Relaxed structures: P-4m2 AlInAs2(112) [zincblende (110)] on Ia-3 Sc2O3(110)

3 cells of AlInAs2(112) on 2 of Sc2O3(110), with [20-1] along [001]; the film is strained by −2.9% and −3.3% in the plane and +2.4% along its normal. The learned potential PET-MAD placed the film on the substrate, for up to three pairs of terminations. DFT then relaxed up to 6 Å on each side of the interface, with the rest of the substrate held and the rest of the film rigid, and the same atoms of each slab alone.

The interface (33 Al, 66 As, 33 In, 144 O and 96 Sc atoms), relaxed in r2SCAN+rVV10:
372
Lattice="5.6819 8.0354 0 -11.3638 8.0354 0 0 0 57.6" pbc="T T F"
O -3.457 3.939 7.038
O -6.298 11.974 7.038
O -0.845 1.969 7.12
O -3.686 10.005 7.12
Sc 1.154 2.233 7.292
O -5.919 6.439 7.253
O 2.603 6.439 7.253
O -8.202 9.745 7.271
O 0.32 9.745 7.271
Sc -1.688 10.268 7.292
Sc -1.477 3.997 7.461
Sc -7.118 8.003 7.474
Sc 1.405 8.003 7.474
Sc -4.318 12.033 7.461
O 0.702 4.106 7.601
Sc -4.03 5.791 7.627
O -1.932 6.009 7.622
O -2.139 12.142 7.601
Sc -6.871 13.826 7.627
O -4.773 14.044 7.622
Sc -6.973 10.88 8.632
Sc 1.55 10.88 8.632
Sc -6.882 5.304 8.942
Sc 1.641 5.304 8.942
O -8.107 7.025 8.867
O 0.416 7.025 8.867
O -6.138 8.913 8.925
O 2.385 8.913 8.925
O -10.431 9.222 8.947
O -1.908 9.222 8.947
Sc -1.226 1.265 9.024
Sc -4.067 9.301 9.024
O -2.062 3.25 9.228
O -4.878 4.728 9.171
O -3.774 7.262 9.185
O 4.749 7.262 9.185
O -4.903 11.286 9.228
O -7.719 12.763 9.171
Sc -1.66 7.117 9.274
Sc -4.501 15.153 9.274
O 0.826 4.019 10.431
O -2.015 12.054 10.431
O -7.861 10.264 10.505
O 0.662 10.264 10.505
Sc -7.327 8.178 10.568
Sc 1.195 8.178 10.568
O -2.176 5.679 10.715
O -5.017 13.715 10.715
Sc 1.421 2.01 10.806
Sc -4.273 6.023 10.79
Sc 4.25 6.023 10.79
O -6.356 6.352 10.83
O 2.167 6.352 10.83
Sc -1.42 10.045 10.806
O -0.673 1.783 11.031
Sc -1.213 3.865 11.029
O -3.514 9.818 11.031
Sc -4.054 11.9 11.029
O -9.325 8.019 11.1
O -0.803 8.019 11.1
Sc -6.9 4.879 12.252
Sc 1.623 4.879 12.252
O -3.659 7.308 12.337
O 4.864 7.308 12.337
O -6.5 8.759 12.342
O 2.023 8.759 12.342
O -4.743 4.787 12.411
O -7.584 12.823 12.411
Sc -1.623 6.744 12.501
Sc -7.305 10.762 12.501
Sc 1.218 10.762 12.501
Sc -4.464 14.78 12.501
O -2.428 3.15 12.591
O -5.269 11.186 12.591
Sc -1.623 1.148 12.749
O 1.902 2.818 12.659
O -0.413 5.013 12.664
Sc -4.464 9.183 12.749
O -0.939 10.853 12.659
O -3.254 13.048 12.664
O -9.194 7.935 13.918
O -0.671 7.935 13.918
O -6.621 5.987 13.992
O 1.902 5.987 13.992
Sc -4.464 6.17 13.992
Sc 4.059 6.17 13.992
O -0.413 2.155 14.167
Sc -1.421 4.018 14.24
Sc -7.102 8.035 14.24
Sc 1.42 8.035 14.24
O -3.254 10.191 14.167
Sc -4.261 12.053 14.24
O -2.428 5.88 14.314
O -5.269 13.916 14.314
Sc -9.741 9.901 14.489
Sc -1.218 9.901 14.489
O -7.584 10.084 14.489
O 0.939 10.084 14.489
O -5.011 8.136 14.562
O 3.512 8.136 14.562
Sc -9.741 6.888 15.732
Sc -1.218 6.888 15.732
O -2.428 3.023 15.816
O -4.743 5.217 15.822
O -5.269 11.058 15.816
O -7.584 13.253 15.822
O -0.413 4.885 15.89
O -3.254 12.921 15.89
Sc -1.218 1.291 15.98
Sc -6.9 5.309 15.98
Sc 1.623 5.309 15.98
Sc -4.059 9.327 15.98
O 1.902 3.248 16.07
O -7.705 7.311 16.139
O 0.818 7.311 16.139
O -10.546 8.762 16.144
O -2.023 8.762 16.144
O -0.939 11.283 16.07
Sc -4.464 3.157 16.228
Sc -7.305 11.192 16.228
O -4.864 8.032 17.398
O 3.659 8.032 17.398
Sc -1.623 4.161 17.471
O -2.17 6.255 17.471
Sc -4.464 12.197 17.471
O -5.011 14.29 17.471
O -7.852 9.715 17.646
O 0.671 9.715 17.646
Sc 1.42 2.009 17.72
Sc -4.261 6.027 17.72
Sc 4.261 6.027 17.72
Sc -1.421 10.044 17.72
O -0.671 2.338 17.794
O -3.512 10.374 17.794
O -3.659 4.021 18.042
O -6.353 5.798 17.968
O 2.17 5.798 17.968
Sc -6.9 7.892 17.968
Sc 1.623 7.892 17.968
O -6.5 12.056 18.042
Sc -1.218 0.861 19.211
Sc -4.059 8.896 19.211
O 2.023 3.291 19.296
O -0.818 4.742 19.301
O -0.818 11.326 19.296
O -3.659 12.777 19.301
O -10.425 8.805 19.37
O -1.902 8.805 19.37
Sc -1.623 6.744 19.459
O -8.11 7.168 19.549
O 0.413 7.168 19.549
Sc -7.305 10.762 19.459
Sc 1.218 10.762 19.459
Sc -4.464 14.78 19.459
O -3.78 6.836 19.618
O 4.743 6.836 19.618
O -6.095 9.03 19.623
O 2.428 9.03 19.623
Sc -7.305 5.165 19.708
Sc 1.218 5.165 19.708
O -3.512 3.917 20.877
O -6.353 11.952 20.877
O -0.939 1.969 20.951
Sc 1.218 2.152 20.951
O -3.78 10.005 20.951
Sc -1.623 10.188 20.951
O -6.095 6.173 21.126
O 2.428 6.173 21.126
Sc -1.421 4.018 21.199
Sc -7.102 8.035 21.199
Sc 1.42 8.035 21.199
Sc -4.261 12.053 21.199
O -8.11 9.898 21.273
O 0.413 9.898 21.273
Sc -4.059 5.883 21.448
O -1.902 6.066 21.448
Sc -6.9 13.919 21.448
O -4.743 14.101 21.448
O 0.671 4.119 21.521
O -2.17 12.154 21.521
Sc -6.91 10.889 22.683
Sc 1.609 10.896 22.676
O -8.135 7.029 22.751
O 0.41 7.037 22.791
O -6.062 8.917 22.779
O 2.428 8.899 22.826
O -10.443 9.203 22.774
Sc -1.221 1.267 22.934
Sc -6.842 5.331 22.902
Sc 1.595 5.306 22.933
O -1.917 9.265 22.852
Sc -4.058 9.352 22.945
O -3.744 7.282 22.998
O 4.742 7.254 23.008
O -7.731 12.788 23.037
O -2.012 3.278 23.101
O -4.836 4.744 23.055
O -4.828 11.388 23.104
Sc -10.162 7.2 23.164
Sc -1.622 7.195 23.177
O -7.971 10.205 24.241
O -1.898 12.046 24.321
O 0.81 4.016 24.446
Sc -7.321 8.203 24.357
O 0.619 10.252 24.387
Sc 1.268 8.169 24.456
O -2.019 5.713 24.634
Sc -7.164 13.959 24.583
Sc -4.24 6.008 24.699
O -6.312 6.391 24.684
Sc -9.912 10.015 24.742
O -5.075 13.812 24.67
O 2.207 6.314 24.751
Sc -1.406 10.051 24.777
Sc -3.862 12.06 24.822
Sc -1.233 3.839 24.877
O -0.668 1.685 24.951
O -3.559 10.026 25.027
O -9.347 8.005 25.103
O -0.787 8.076 25.109
O -6.329 9.009 25.846
O -7.408 12.529 25.881
O -3.538 7.334 26.034
O 2.24 8.845 26.035
O -4.778 4.7 26.097
Sc 1.79 4.747 26.131
Sc -6.8 4.929 26.1
O -2.397 3.227 26.341
Sc 1.297 10.801 26.284
O -3.117 13.247 26.311
Sc -1.607 6.793 26.353
Sc -4.443 14.711 26.376
Sc -4.511 8.998 26.49
O -9.34 10.75 26.531
Sc -7.306 10.7 26.569
Sc -1.679 1.291 26.651
O -0.968 10.924 26.666
O -0.003 5.581 26.891
O 4.956 7.45 27.123
O -5.402 10.448 27.721
As -6.342 7.365 28.597
As 3.14 4.754 28.735
Al 4.663 6.676 28.736
As -2.763 8.435 28.839
In -1.196 10.474 28.841
As 1.331 9.935 28.907
As -0.69 2.877 28.968
In 0.55 5.147 28.996
As -4.517 13.738 29.009
Al -5.113 9.515 29.173
Al -2.879 3.643 29.511
In -8.726 7.763 29.457
In -6.035 6.07 30.884
As 4.128 7.924 30.884
As -3.524 5.425 30.993
Al -2.211 7.47 31.02
In -7.939 11.617 31.023
As -1.739 11.925 31.035
As 0.059 6.612 31.108
In 1.672 8.629 31.127
Al -4.031 12.715 31.131
Al -0.293 1.927 31.151
As -5.488 10.791 31.16
As -9.3 9.414 31.312
As -0.714 3.34 33.115
As -2.579 8.723 33.099
As -4.442 14.075 33.128
In -3.187 4.061 33.21
Al 0.608 5.37 33.186
In 4.437 6.73 33.182
As -6.48 7.213 33.236
Al -1.235 10.742 33.155
As 2.917 4.659 33.331
Al -8.755 8.031 33.254
In -5.069 9.359 33.256
As 1.061 9.955 33.289
As 0.266 6.686 35.231
As -9.204 9.365 35.231
As -1.628 12.043 35.231
In -0.308 2.049 35.331
Al -5.983 6.03 35.327
In -2.202 7.406 35.331
Al 1.593 8.708 35.327
Al -7.877 11.387 35.327
In -4.096 12.763 35.331
As -3.678 5.301 35.426
As 3.898 7.979 35.426
As -5.572 10.658 35.426
As 3.093 4.673 37.359
As -6.377 7.351 37.359
As 1.199 10.03 37.359
Al -3.156 4.016 37.454
In 0.625 5.392 37.459
Al 4.419 6.694 37.454
In -8.845 8.07 37.459
Al -5.05 9.373 37.454
In -1.269 10.749 37.459
As -0.851 3.287 37.554
As -2.745 8.644 37.554
As -4.639 14.001 37.554
As -3.55 5.337 39.486
As 4.026 8.016 39.486
As -5.444 10.694 39.486
Al -0.33 2.002 39.582
In -6.018 6.057 39.587
Al -2.224 7.359 39.582
In 1.557 8.735 39.587
In -7.912 11.414 39.587
Al -4.117 12.716 39.582
As 0.082 6.63 39.682
As -9.388 9.309 39.682
As -1.812 11.987 39.682
As -0.723 3.323 41.614
As -2.617 8.68 41.614
As -4.511 14.037 41.614
In -3.191 4.043 41.715
Al 0.603 5.345 41.71
In 4.384 6.721 41.715
Al -8.867 8.024 41.71
In -5.085 9.4 41.715
Al -1.291 10.702 41.71
As 2.908 4.616 41.81
As -6.561 7.295 41.81
As 1.014 9.973 41.81
As 0.21 6.666 43.742
As -9.26 9.345 43.742
As -1.684 12.024 43.742
In -0.364 2.029 43.842
Al -6.04 6.01 43.838
In -2.259 7.386 43.842
Al 1.536 8.688 43.838
Al -7.934 11.367 43.838
In -4.152 12.743 43.842
As -3.735 5.281 43.937
As 3.841 7.959 43.937
As -5.628 10.638 43.937
Al -3.209 3.971 45.931
As 3.054 4.61 45.901
In 0.589 5.357 45.936
Al 4.367 6.65 45.931
As -6.416 7.288 45.901
In -8.881 8.035 45.936
Al -5.103 9.328 45.931
As 1.16 9.967 45.901
In -1.305 10.714 45.936
As -0.894 3.251 46.085
As -2.788 8.608 46.085
As -4.682 13.965 46.085
As -3.616 5.339 47.93
As 3.96 8.018 47.93
As -5.51 10.696 47.93
Al -0.373 1.989 48.161
In -6.093 6.051 48.227
As 0.036 6.59 48.164
Al -2.266 7.346 48.161
In 1.483 8.73 48.227
As -9.434 9.269 48.164
In -7.987 11.408 48.227
As -1.859 11.947 48.164
Al -4.16 12.703 48.161
In -3.068 3.633 49.767
Al 0.689 4.887 49.751
Al -8.781 7.565 49.751
In -4.962 8.99 49.767
Al -1.205 10.244 49.751
In -6.856 14.347 49.767
As -0.654 3.007 50.378
As -2.548 8.364 50.378
As -4.442 13.721 50.378
As 2.895 4.49 50.589
As -6.575 7.169 50.589
As 1.001 9.847 50.589

The strained slab of P-4m2 AlInAs2(112) [zincblende (110)] alone (33 Al, 66 As and 33 In atoms), relaxed in r2SCAN+rVV10:
132
Lattice="5.6819 8.0354 0 -11.3638 8.0354 0 0 0 35.84" pbc="T T F"
As 3.13 4.625 6.903
As -6.34 7.303 6.903
As 1.236 9.982 6.903
As -0.761 2.996 7.122
As -2.655 8.353 7.122
As -4.549 13.71 7.122
In 0.723 5.012 7.706
In -8.747 7.691 7.706
In -1.171 10.369 7.706
Al -2.98 3.632 7.77
Al -4.874 8.988 7.77
Al -6.768 14.345 7.77
Al -0.326 2.046 9.348
In -6.023 6.115 9.258
Al -2.22 7.402 9.348
In 1.553 8.793 9.258
In -7.917 11.472 9.258
Al -4.114 12.759 9.348
As -3.546 5.367 9.351
As 4.03 8.046 9.351
As -5.44 10.724 9.351
As 0.089 6.677 9.565
As -9.381 9.356 9.565
As -1.805 12.034 9.565
As -0.714 3.349 11.422
As -2.608 8.706 11.422
As -4.502 14.063 11.422
In -3.194 4.05 11.575
As 2.939 4.596 11.588
Al 0.637 5.364 11.569
In 4.382 6.728 11.575
As -6.531 7.274 11.588
Al -8.833 8.043 11.569
In -5.088 9.407 11.575
As 1.045 9.953 11.588
Al -1.257 10.721 11.569
As 0.227 6.706 13.567
As -9.242 9.385 13.567
As -1.667 12.063 13.567
In -0.347 2.069 13.668
Al -6.022 6.05 13.663
In -2.241 7.426 13.668
Al 1.554 8.728 13.663
Al -7.916 11.407 13.663
In -4.135 12.783 13.668
As -3.717 5.321 13.763
As 3.859 7.999 13.763
As -5.611 10.678 13.763
As 3.054 4.693 15.695
As -6.416 7.371 15.695
As 1.16 10.05 15.695
Al -3.195 4.036 15.791
In 0.586 5.412 15.795
Al 4.381 6.714 15.791
In -8.884 8.091 15.795
Al -5.089 9.393 15.791
In -1.308 10.769 15.795
As -0.89 3.307 15.89
As -2.784 8.664 15.89
As -4.678 14.021 15.89
As -3.589 5.357 17.823
As 3.987 8.036 17.823
As -5.483 10.714 17.823
Al -0.368 2.022 17.918
In -6.057 6.077 17.923
Al -2.262 7.379 17.918
In 1.519 8.755 17.923
In -7.951 11.434 17.923
Al -4.156 12.736 17.918
As 0.043 6.65 18.018
As -9.427 9.329 18.018
As -1.851 12.007 18.018
As -0.762 3.343 19.95
Al 0.565 5.365 20.046
Al -8.905 8.044 20.046
As -2.656 8.7 19.95
Al -1.329 10.722 20.046
As -4.55 14.057 19.95
In -3.23 4.063 20.051
As 2.87 4.636 20.146
In 4.346 6.741 20.051
As -6.6 7.315 20.146
In -5.124 9.42 20.051
As 0.976 9.993 20.146
As 0.171 6.686 22.078
As -9.299 9.365 22.078
As -1.723 12.043 22.078
In -0.403 2.049 22.179
Al -6.078 6.03 22.174
In -2.297 7.406 22.179
Al 1.498 8.708 22.174
Al -7.972 11.387 22.174
In -4.191 12.763 22.179
As -3.773 5.301 22.274
As 3.803 7.979 22.274
As -5.667 10.658 22.274
As 3.015 4.63 24.237
As -6.455 7.308 24.237
As 1.121 9.987 24.237
Al -3.248 3.991 24.267
In 0.55 5.377 24.273
Al 4.328 6.67 24.267
In -8.92 8.055 24.273
Al -5.142 9.348 24.267
In -1.344 10.734 24.273
As -0.933 3.271 24.421
As -2.826 8.628 24.421
As -4.72 13.985 24.421
As -3.655 5.359 26.266
As 3.921 8.038 26.266
As -5.548 10.716 26.266
Al -0.411 2.009 26.498
As -0.003 6.61 26.501
Al -2.305 7.366 26.498
As -9.473 9.289 26.501
As -1.897 11.967 26.501
Al -4.199 12.723 26.498
In -6.132 6.071 26.563
In 1.444 8.75 26.563
In -8.025 11.428 26.563
In -3.107 3.653 28.103
Al 0.65 4.907 28.087
In 4.469 6.331 28.103
Al -8.82 7.585 28.087
In -5.001 9.01 28.103
Al -1.244 10.264 28.087
As -0.693 3.027 28.715
As -2.587 8.384 28.715
As -4.481 13.741 28.715
As 2.856 4.51 28.925
As -6.614 7.189 28.925
As 0.962 9.867 28.925

The interface (33 Al, 66 As, 33 In, 144 O and 96 Sc atoms), relaxed in r2SCAN+rVV10:
372
Lattice="5.6819 8.0354 0 -11.3638 8.0354 0 0 0 57.6" pbc="T T F"
O 0.885 1.275 7.091
O -8.208 6.831 7.086
O 0.315 6.831 7.086
O -1.956 9.31 7.091
Sc -3.897 2.942 7.208
O -4.955 4.7 7.249
O -6.112 9.026 7.176
O 2.411 9.026 7.176
Sc -6.738 10.978 7.208
O -7.796 12.736 7.249
Sc -1.196 1.28 7.392
O -1.998 3.292 7.404
Sc -6.881 5.369 7.369
Sc 1.642 5.369 7.369
O -3.697 7.355 7.448
O 4.826 7.355 7.448
Sc -4.037 9.315 7.392
O -4.838 11.327 7.404
Sc -10.138 7.319 7.536
Sc -1.615 7.319 7.536
O 0.819 4.048 8.572
Sc -7.284 8.191 8.59
Sc 1.239 8.191 8.59
O -2.022 12.084 8.572
O -7.834 10.309 8.73
O 0.689 10.309 8.73
Sc -4.203 6.022 8.83
Sc -7.044 14.057 8.83
Sc 1.431 2.044 8.895
O -2.148 5.714 8.88
Sc -1.41 10.079 8.895
O -4.989 13.749 8.88
O -6.322 6.366 8.997
O 2.201 6.366 8.997
Sc -1.215 3.912 9.191
Sc -4.056 11.947 9.191
O -0.637 1.825 9.26
O -9.348 8.085 9.25
O -0.825 8.085 9.25
O -3.478 9.86 9.26
Sc -6.876 4.875 10.462
Sc 1.647 4.875 10.462
O -3.662 7.302 10.509
O 4.861 7.302 10.509
O -6.51 8.752 10.492
O 2.013 8.752 10.492
O -4.745 4.79 10.579
O -7.586 12.826 10.579
Sc -1.639 6.75 10.68
Sc -7.302 10.771 10.705
Sc 1.221 10.771 10.705
Sc -4.48 14.786 10.68
O 1.902 2.85 10.838
O -2.433 3.157 10.763
O -0.4 5.02 10.838
O -0.94 10.886 10.838
O -5.274 11.193 10.763
O -3.241 13.055 10.838
Sc -4.477 9.169 10.93
Sc 4.046 9.169 10.93
O -6.621 5.987 12.148
O 1.902 5.987 12.148
Sc -4.464 6.17 12.148
Sc 4.059 6.17 12.148
O -9.194 7.935 12.074
O -0.671 7.935 12.074
O -0.413 2.155 12.322
O -3.254 10.191 12.322
Sc -1.421 4.018 12.396
Sc -7.102 8.035 12.396
Sc 1.42 8.035 12.396
Sc -4.261 12.053 12.396
O -2.428 5.88 12.47
O -5.269 13.916 12.47
Sc -9.741 9.901 12.645
Sc -1.218 9.901 12.645
O -7.584 10.084 12.645
O 0.939 10.084 12.645
O -5.011 8.136 12.718
O 3.512 8.136 12.718
Sc -9.741 6.888 13.888
Sc -1.218 6.888 13.888
O -2.428 3.023 13.972
O -0.413 4.885 14.046
O -4.743 5.217 13.977
O -5.269 11.058 13.972
O -3.254 12.921 14.046
O -7.584 13.253 13.977
Sc -1.218 1.291 14.136
Sc -6.9 5.309 14.136
Sc 1.623 5.309 14.136
Sc -4.059 9.327 14.136
O 1.902 3.248 14.226
O -0.939 11.283 14.226
O -7.705 7.311 14.294
O 0.818 7.311 14.294
O -10.546 8.762 14.3
O -2.023 8.762 14.3
Sc -4.464 3.157 14.384
Sc -7.305 11.192 14.384
Sc -1.623 4.161 15.627
O -2.17 6.255 15.627
O -4.864 8.032 15.554
O 3.659 8.032 15.554
Sc -4.464 12.197 15.627
O -5.011 14.29 15.627
O -7.852 9.715 15.802
O 0.671 9.715 15.802
Sc 1.42 2.009 15.876
O -0.671 2.338 15.949
Sc -4.261 6.027 15.876
Sc 4.261 6.027 15.876
Sc -1.421 10.044 15.876
O -3.512 10.374 15.949
O -6.353 5.798 16.124
O 2.17 5.798 16.124
Sc -6.9 7.892 16.124
Sc 1.623 7.892 16.124
O -3.659 4.021 16.198
O -6.5 12.056 16.198
Sc -1.218 0.861 17.367
Sc -4.059 8.896 17.367
O 2.023 3.291 17.452
O -0.818 4.742 17.457
O -10.425 8.805 17.526
O -1.902 8.805 17.526
O -0.818 11.326 17.452
O -3.659 12.777 17.457
Sc -1.623 6.744 17.615
Sc -7.305 10.762 17.615
Sc 1.218 10.762 17.615
Sc -4.464 14.78 17.615
O -8.11 7.168 17.705
O 0.413 7.168 17.705
O -3.78 6.836 17.774
O 4.743 6.836 17.774
O -6.095 9.03 17.779
O 2.428 9.03 17.779
Sc -7.305 5.165 17.864
Sc 1.218 5.165 17.864
O -3.512 3.917 19.033
O -6.353 11.952 19.033
O -0.939 1.969 19.107
Sc 1.218 2.152 19.107
O -3.78 10.005 19.107
Sc -1.623 10.188 19.107
O -6.095 6.173 19.281
O 2.428 6.173 19.281
Sc -1.421 4.018 19.355
Sc -7.102 8.035 19.355
Sc 1.42 8.035 19.355
O -8.11 9.898 19.429
O 0.413 9.898 19.429
Sc -4.261 12.053 19.355
Sc -4.059 5.883 19.603
O -1.902 6.066 19.604
Sc -6.9 13.919 19.603
O -4.743 14.101 19.604
O 0.671 4.119 19.677
O -2.17 12.154 19.677
Sc -4.059 2.87 20.846
Sc -6.9 10.905 20.846
O -8.11 7.04 20.931
O 0.413 7.04 20.931
O -10.425 9.235 20.936
O -1.902 9.235 20.936
O -6.095 8.903 21.005
O 2.428 8.903 21.005
Sc -1.218 1.291 21.095
Sc -6.9 5.309 21.095
Sc 1.623 5.309 21.095
Sc -4.059 9.327 21.095
O -3.78 7.266 21.185
O 4.743 7.266 21.185
O -2.023 3.294 21.253
O -4.864 4.745 21.259
Sc -10.146 7.174 21.343
Sc -1.623 7.174 21.343
O -4.864 11.329 21.253
O -7.705 12.78 21.259
O 0.787 4.049 22.512
O -7.885 10.271 22.541
O -2.011 12.048 22.538
Sc -7.308 8.178 22.571
Sc 1.174 8.172 22.567
O 0.687 10.303 22.604
O -4.987 13.73 22.74
Sc 1.421 2.015 22.806
O -2.152 5.678 22.779
Sc -4.253 6.035 22.803
Sc -1.443 10.032 22.838
Sc -7.072 14.028 22.81
O -6.349 6.354 22.89
O 2.188 6.401 22.891
Sc -4.035 11.918 23.038
O -0.683 1.784 23.076
Sc -1.193 3.871 23.102
O -9.359 8.038 23.122
O -0.829 8.04 23.128
O -3.507 9.825 23.065
Sc 1.641 4.938 24.346
O -6.487 8.781 24.349
O -4.725 4.769 24.407
Sc -6.868 4.919 24.364
O 4.903 7.249 24.387
O -3.665 7.332 24.378
O 1.89 8.829 24.453
Sc -7.276 10.792 24.518
Sc 1.176 10.814 24.546
O -7.603 12.845 24.46
Sc -1.61 6.714 24.645
O -5.261 11.232 24.615
Sc -4.437 14.843 24.6
O 1.852 2.846 24.685
Sc 3.904 9.059 24.699
O -0.399 4.959 24.794
O -0.861 10.814 24.778
O -3.277 13.085 24.763
O -2.332 3.042 24.876
Sc -4.471 9.186 24.867
O -9.205 8.059 25.831
O -6.561 6.073 25.943
O 1.921 6.152 25.944
Sc -4.472 6.277 25.949
O -0.634 7.986 25.919
Sc 4.015 6.244 26.02
O -3.249 10.275 26.082
O -2.528 5.701 26.173
Sc -7.064 8.058 26.234
Sc -4.239 12.051 26.151
Sc -1.402 4.08 26.34
Sc 1.456 8.027 26.333
O 3.571 8.175 26.38
Sc -9.468 9.924 26.432
O -7.504 10.138 26.38
Sc -1.34 9.729 26.469
O -5.067 8.112 26.567
O -5.425 13.757 26.633
O 0.604 10.051 27.097
O 0.035 2.699 27.269
As 2.459 4.238 28.617
As -3.192 4.233 28.678
As -3.109 12.23 28.692
In -4.652 14.359 28.68
Al 1.132 10.271 28.784
Al 0.722 2.503 28.915
As -2.826 8.443 28.867
As -8.978 8.524 28.862
As 2.54 8.336 29.022
In -4.355 6.443 29.321
Al -4.287 10.256 29.377
In 1.162 6.245 29.473
As -0.347 10.301 30.834
Al -7.744 8.377 30.95
As -6.163 10.235 30.9
In -7.649 12.365 30.903
As -0.556 2.229 30.962
In -1.909 12.335 31.032
As -6.064 14.402 30.989
In -2.111 4.267 31.065
As -6.19 6.477 31.129
Al 3.768 8.25 31.066
Al -1.818 8.398 31.081
As -0.569 6.339 31.33
In 0.869 2.337 33.148
As 2.379 8.243 33.088
As -9.008 8.264 33.058
As -3.299 8.297 33.054
In 0.866 10.333 33.141
Al -4.79 14.359 33.105
As 2.444 4.375 33.213
Al 0.962 6.287 33.228
Al -4.786 6.381 33.171
In -4.829 10.368 33.16
As -3.297 12.445 33.238
As -3.376 4.421 33.309
As -6.149 6.251 35.188
As -0.467 6.251 35.188
As -6.149 14.287 35.188
Al -1.931 4.327 35.284
In -7.65 8.338 35.289
In -1.968 8.338 35.289
In 3.714 8.338 35.289
Al -7.613 12.362 35.284
Al -1.931 12.362 35.284
As -0.476 2.396 35.384
As -6.158 10.432 35.384
As -0.476 10.432 35.384
As -3.308 4.257 37.316
As 2.374 4.257 37.316
As -3.308 12.293 37.316
Al 0.91 2.333 37.412
In -4.809 6.345 37.417
In 0.873 6.345 37.417
Al -4.772 10.368 37.412
Al 0.91 10.368 37.412
In -4.809 14.38 37.417
As -8.999 8.438 37.512
As -3.317 8.438 37.512
As 2.365 8.438 37.512
As -0.467 2.263 39.444
As -6.149 10.299 39.444
As -0.467 10.299 39.444
In -1.968 4.351 39.544
Al -7.613 8.374 39.54
Al -1.931 8.374 39.54
Al 3.75 8.374 39.54
In -7.65 12.386 39.544
In -1.968 12.386 39.544
As -6.158 6.444 39.639
As -0.476 6.444 39.639
As -6.158 14.479 39.639
As -8.99 8.305 41.572
As -3.308 8.305 41.572
As 2.374 8.305 41.572
In 0.873 2.357 41.672
Al -4.772 6.38 41.667
Al 0.91 6.38 41.667
In -4.809 10.392 41.672
In 0.873 10.392 41.672
Al -4.772 14.416 41.667
As -3.317 4.45 41.767
As 2.365 4.45 41.767
As -3.317 12.485 41.767
As -6.149 6.311 43.699
As -0.467 6.311 43.699
As -6.149 14.346 43.699
Al -1.931 4.386 43.795
In -7.65 8.398 43.8
In -1.968 8.398 43.8
In 3.714 8.398 43.8
Al -7.613 12.422 43.795
Al -1.931 12.422 43.795
As -0.476 2.456 43.895
As -6.158 10.492 43.895
As -0.476 10.492 43.895
Al 0.934 2.397 45.889
As -3.262 4.315 45.859
As 2.42 4.315 45.859
In -4.788 6.39 45.894
In 0.894 6.39 45.894
Al -4.748 10.432 45.889
Al 0.934 10.432 45.889
As -3.262 12.35 45.859
In -4.788 14.425 45.894
As -8.979 8.49 46.042
As -3.297 8.49 46.042
As 2.385 8.49 46.042
As -0.491 2.325 47.888
As -6.173 10.36 47.888
As -0.491 10.36 47.888
As -6.135 6.501 48.122
As -0.453 6.501 48.122
Al -7.615 8.419 48.119
Al -1.934 8.419 48.119
Al 3.748 8.419 48.119
As -6.135 14.536 48.122
In -1.988 4.423 48.185
In -7.67 12.458 48.185
In -1.988 12.458 48.185
In 1.3 2.377 49.724
Al -4.312 6.453 49.708
Al 1.37 6.453 49.708
In -4.382 10.413 49.724
In 1.3 10.413 49.724
Al -4.312 14.488 49.708
As -8.669 8.345 50.336
As -2.987 8.345 50.336
As 2.695 8.345 50.336
As -3.202 4.505 50.546
As 2.48 4.505 50.546
As -3.202 12.54 50.546
